Relaxed structures from a DFT study of gaseous Al(hfac); name: (hexafluoroacetylacetonato)aluminium

They can include metastable forms and fragments. An ion may have rearranged or come apart. Learned potentials proposed many of the starting structures.

The neutral form of Al(hfac) (1 Al, 5 C, 6 F, 1 H and 2 O atoms, singlet), relaxed in ωB97X-D3(BJ):
15
pbc="F F F"
Al -0.485 -2.847 -0.821
F -3.277 0.854 -0.547
C -2.429 0.744 0.484
F -3.08 0.192 1.516
F -2.042 1.977 0.843
C -1.231 -0.147 0.084
O -1.554 -1.324 -0.242
C 0.064 0.377 0.109
C 1.129 -0.451 -0.256
C 2.572 0.099 -0.241
F 3.324 -0.618 0.604
F 3.106 0.011 -1.466
F 2.617 1.384 0.144
O 1.045 -1.659 -0.617
H 0.24 1.408 0.406

The cation of Al(hfac) (1 Al, 5 C, 6 F, 1 H and 2 O atoms, charge +1, doublet), relaxed in ωB97X-D3(BJ):
15
pbc="F F F"
Al -0.441 -2.634 -0.743
F -3.267 0.812 -0.567
C -2.454 0.731 0.486
F -3.09 0.145 1.498
F -2.068 1.951 0.847
C -1.234 -0.138 0.098
O -1.549 -1.346 -0.235
C 0.064 0.371 0.115
C 1.139 -0.437 -0.25
C 2.592 0.097 -0.257
F 3.325 -0.65 0.567
F 3.073 0.002 -1.495
F 2.628 1.365 0.14
O 1.045 -1.673 -0.615
H 0.237 1.405 0.412

The anion of Al(hfac) (1 Al, 5 C, 6 F, 1 H and 2 O atoms, charge -1, doublet), relaxed in ωB97X-D3(BJ):
15
pbc="F F F"
Al -0.459 -2.739 -0.79
F -3.328 0.852 -0.511
C -2.411 0.718 0.484
F -3.099 0.212 1.543
F -2.045 1.976 0.836
C -1.246 -0.144 0.087
O -1.587 -1.382 -0.254
C 0.058 0.351 0.096
C 1.146 -0.444 -0.265
C 2.548 0.096 -0.248
F 3.363 -0.587 0.6
F 3.151 0.026 -1.464
F 2.609 1.398 0.134
O 1.068 -1.716 -0.641
H 0.232 1.384 0.394
